Relaxed structures: In0.25Ga0.75As0.3125P0.6875/In0.1875Al0.8125P on GaAs(001)

Each layer is strained to the substrate's lattice, and an alloy is one quasirandom cell.

A superlattice of the two layers (Al20As6Ga17In11P42), relaxed in r2SCAN:
96
Lattice="7.9917 0 0 0 7.9917 0 0 0 32.9915" pbc="T T T"
In 0.082 0.002 0.635
Ga 3.899 0.002 0.649
Ga 0.044 3.994 0.674
Ga 3.949 3.993 0.707
P 6.001 3.996 1.912
As 5.895 0 1.998
P 1.992 3.99 2.11
P 2.084 0.006 2.181
Ga 2.013 2.013 3.506
In 5.984 2.066 3.512
In 5.979 5.926 3.514
Ga 2.016 5.98 3.477
P 0.094 2.01 4.923
P 3.903 2.022 4.945
P 0.113 5.981 4.89
P 3.884 5.97 4.928
Ga 0.057 4.012 6.242
Ga 0.01 7.974 6.201
Ga 3.984 7.985 6.221
Ga 3.942 4.004 6.257
P 5.989 4.077 7.49
P 6.001 7.912 7.505
P 2.004 3.992 7.623
As 1.987 0.013 7.651
Ga 5.978 5.981 8.905
In 6.018 2.01 8.97
Ga 1.971 2.071 9.006
Ga 2.005 5.933 8.963
As -0.001 5.898 10.32
P 0.104 2.111 10.412
As 3.984 5.989 10.39
As 3.893 2 10.482
In 0.102 0.023 11.813
Ga 0.05 3.983 11.841
Ga 3.967 4.014 11.853
Ga 3.894 7.971 11.858
P 6 3.99 13.071
As 5.911 0.004 13.184
P 2.021 4.013 13.255
P 2.083 7.981 13.389
Ga 2.041 2.042 14.657
In 5.969 2.076 14.697
In 5.982 5.915 14.687
Ga 2.032 5.954 14.675
P 0.118 2.109 16.048
P 3.892 2.023 16.146
P 0.114 5.882 16.061
P 3.901 5.967 16.142
Al 3.959 7.99 17.427
In 0.042 0.002 17.459
Al 0.058 3.992 17.476
Al 3.955 3.996 17.471
P 5.879 0 18.817
P 5.985 3.993 18.75
P 2.022 3.994 18.851
P 2.123 7.99 18.903
Al 5.945 2.009 20.113
Al 5.946 5.98 20.111
Al 2.052 2.006 20.171
Al 2.05 5.983 20.171
P 7.981 1.993 21.34
P 7.98 5.995 21.34
P 4.013 2.005 21.547
P 4.014 5.983 21.545
Al 4.004 3.994 22.879
In 7.985 3.994 22.877
Al 4.005 7.99 22.887
In 7.984 7.99 22.879
P 2.109 3.994 24.295
P 5.883 3.994 24.305
P 2.096 7.99 24.312
P 5.896 7.99 24.323
Al 2.046 2.007 25.614
Al 5.945 2.006 25.614
Al 2.046 5.982 25.614
Al 5.945 5.983 25.614
P 7.987 2.088 26.847
P 7.987 5.901 26.847
P 3.999 1.984 26.997
P 3.999 6.005 26.996
Al 4.002 3.995 28.285
Al 7.978 3.995 28.265
Al 3.999 7.99 28.341
In 7.979 7.99 28.296
P 2.002 3.995 29.571
P 5.979 3.996 29.624
P 2.082 7.99 29.726
P 5.9 7.99 29.763
Al 2.017 2.046 30.947
Al 2.017 5.944 30.949
Al 5.957 2.036 31.01
Al 5.958 5.953 31.013
P 0.023 2.108 32.226
P 0.024 5.884 32.23
P 3.952 2.027 32.336
P 3.95 5.964 32.341
